Relaxed surfaces of Cd2ZnMgSb4 (P21)

Miller indices refer to the conventional cell with roughly a = 6.5 Å, b = 8.2 Å, c = 8.5 Å, beta = 90.2°. A slab's termination, or an adsorbate's site, needn't be the most stable one. Unless it was free, the lattice is the bulk crystal's, which may come from another functional.

A (001) slab (8 Cd, 4 Mg, 16 Sb and 4 Zn atoms), relaxed in r2SCAN:
32
Lattice="6.3826 0 0 0 8.208 0 0 0 29.5437" pbc="T T F"
Sb 3.964 0.61 7.34
Sb 5.563 4.46 7.297
Cd 6.141 7.073 7.944
Zn 3.423 2.99 8.124
Sb 1.024 3.458 9.227
Sb 2.229 7.653 9.25
Cd 3.744 5.321 9.512
Mg 5.783 1.21 9.661
Cd 2.919 1.046 11.485
Mg 0.47 5.091 11.465
Sb 4.222 3.558 11.77
Sb 5.42 7.527 11.822
Sb 0.965 0.515 13.518
Sb 2.458 4.777 13.626
Zn 3.485 7.299 13.746
Cd 6.292 3.099 13.766
Zn 2.972 3.195 15.798
Cd 0.165 7.203 15.777
Sb 3.998 0.673 15.917
Sb 5.492 4.619 16.026
Sb 1.036 3.423 17.722
Sb 2.234 7.662 17.774
Mg 5.986 0.987 18.079
Cd 3.538 5.15 18.058
Mg 0.673 5.314 19.882
Cd 2.713 1.217 20.031
Sb 4.228 3.549 20.294
Sb 5.433 7.562 20.316
Zn 3.034 7.094 21.419
Cd 0.315 2.969 21.6
Sb 0.894 0.356 22.246
Sb 2.493 4.714 22.204

A (001) slab (8 Cd, 4 Mg, 16 Sb and 4 Zn atoms), relaxed in r2SCAN:
32
Lattice="6.3826 0 0 0 8.208 0 0 0 29.5054" pbc="T T F"
Sb 5.393 7.587 7.33
Sb 4.043 3.746 7.358
Cd 3.275 1.17 7.915
Mg 6.21 5.287 8.54
Sb 0.857 0.515 9.159
Sb 2.454 4.799 9.451
Zn 3.804 7.095 9.549
Cd 5.64 2.715 9.583
Cd 0.303 7.193 11.437
Zn 2.891 3.137 11.476
Sb 4.048 0.659 11.645
Sb 5.471 4.653 11.743
Sb 1 3.402 13.414
Sb 2.265 7.662 13.494
Cd 3.452 5.118 13.727
Mg 6.047 0.917 13.786
Mg 0.446 5.021 15.72
Cd 3.041 1.014 15.779
Sb 4.229 3.558 16.012
Sb 5.494 7.506 16.092
Sb 1.022 0.549 17.763
Sb 2.446 4.763 17.861
Zn 3.603 7.241 18.029
Cd 6.19 3.089 18.068
Cd 0.853 6.819 19.922
Zn 2.69 2.991 19.957
Sb 4.039 0.695 20.054
Sb 5.637 4.619 20.347
Mg 0.283 1.183 20.965
Cd 3.218 5.274 21.59
Sb 2.45 7.85 22.147
Sb 1.101 3.483 22.175

A (010) slab (8 Cd, 4 Mg, 16 Sb and 4 Zn atoms), relaxed in r2SCAN with the first 16 atoms held:
32
Lattice="6.3826 0 0 -0.0369 8.5272 0 0 0 28.7229" pbc="T T F"
Cd 0.114 7.582 11.294
Zn 3.461 1.024 11.408
Sb 5.421 2.952 11.607
Sb 2.202 5.567 11.763
Sb 0.952 1.285 12.843
Sb 3.952 7.407 13.004
Mg 5.991 5.25 13.217
Cd 2.977 3.299 13.325
Cd 6.232 0.945 15.398
Zn 2.885 7.503 15.512
Sb 0.925 5.576 15.711
Sb 4.143 2.96 15.867
Sb 5.394 7.243 16.947
Sb 2.393 1.121 17.108
Mg 0.355 3.277 17.321
Cd 3.369 5.228 17.429
Sb 0.994 5.748 7.122
Sb 4.018 2.906 7.284
Zn 2.73 7.479 8.055
Cd 6.028 1.251 8.339
Sb 5.358 7.053 8.73
Sb 2.388 1.332 9.004
Mg 6.1 4.1 9.07
Cd 3.03 4.88 9.123
Cd 6.283 8.057 19.503
Zn 3.218 0.776 19.678
Sb 5.476 2.747 19.829
Sb 2.171 5.871 19.917
Cd 2.768 3.299 20.704
Mg 5.789 5.376 20.652
Sb 3.998 7.438 21.41
Sb 0.974 1.3 21.47

A (100) slab (8 Cd, 4 Mg, 16 Sb and 4 Zn atoms), relaxed in r2SCAN with the first 15 atoms held:
32
Lattice="8.208 0 0 0 8.5273 0 0 0 25.876" pbc="T T F"
Sb 4.639 1.308 10.389
Sb 7.507 5.599 10.397
Mg 0.91 3.303 10.977
Cd 3.09 7.609 11.2
Cd 7.194 0.974 11.493
Mg 5.014 5.279 11.715
Sb 3.403 2.983 12.295
Sb 0.535 7.275 12.304
Sb 7.664 2.997 13.573
Sb 4.8 7.445 13.744
Zn 3.205 1.065 14.264
Cd 1.017 5.269 14.337
Cd 5.121 3.341 14.738
Zn 7.309 7.545 14.811
Sb 0.696 1.165 15.331
Sb 7.656 2.92 6.84
Sb 4.783 7.451 7.155
Cd 1.063 4.814 8.07
Zn 3.043 0.46 8.327
Cd 5.48 3.455 8.521
Zn 6.881 7.717 8.745
Sb 0.548 1.193 8.849
Sb 3.603 5.612 8.988
Sb 3.525 5.672 15.519
Sb 4.58 1.463 16.95
Sb 7.602 5.66 16.894
Mg 1.316 3.47 17.12
Cd 2.737 7.825 17.367
Cd 7.113 0.546 17.715
Mg 5.057 4.724 17.713
Sb 3.338 3.029 19.005
Sb 0.547 7.249 18.984
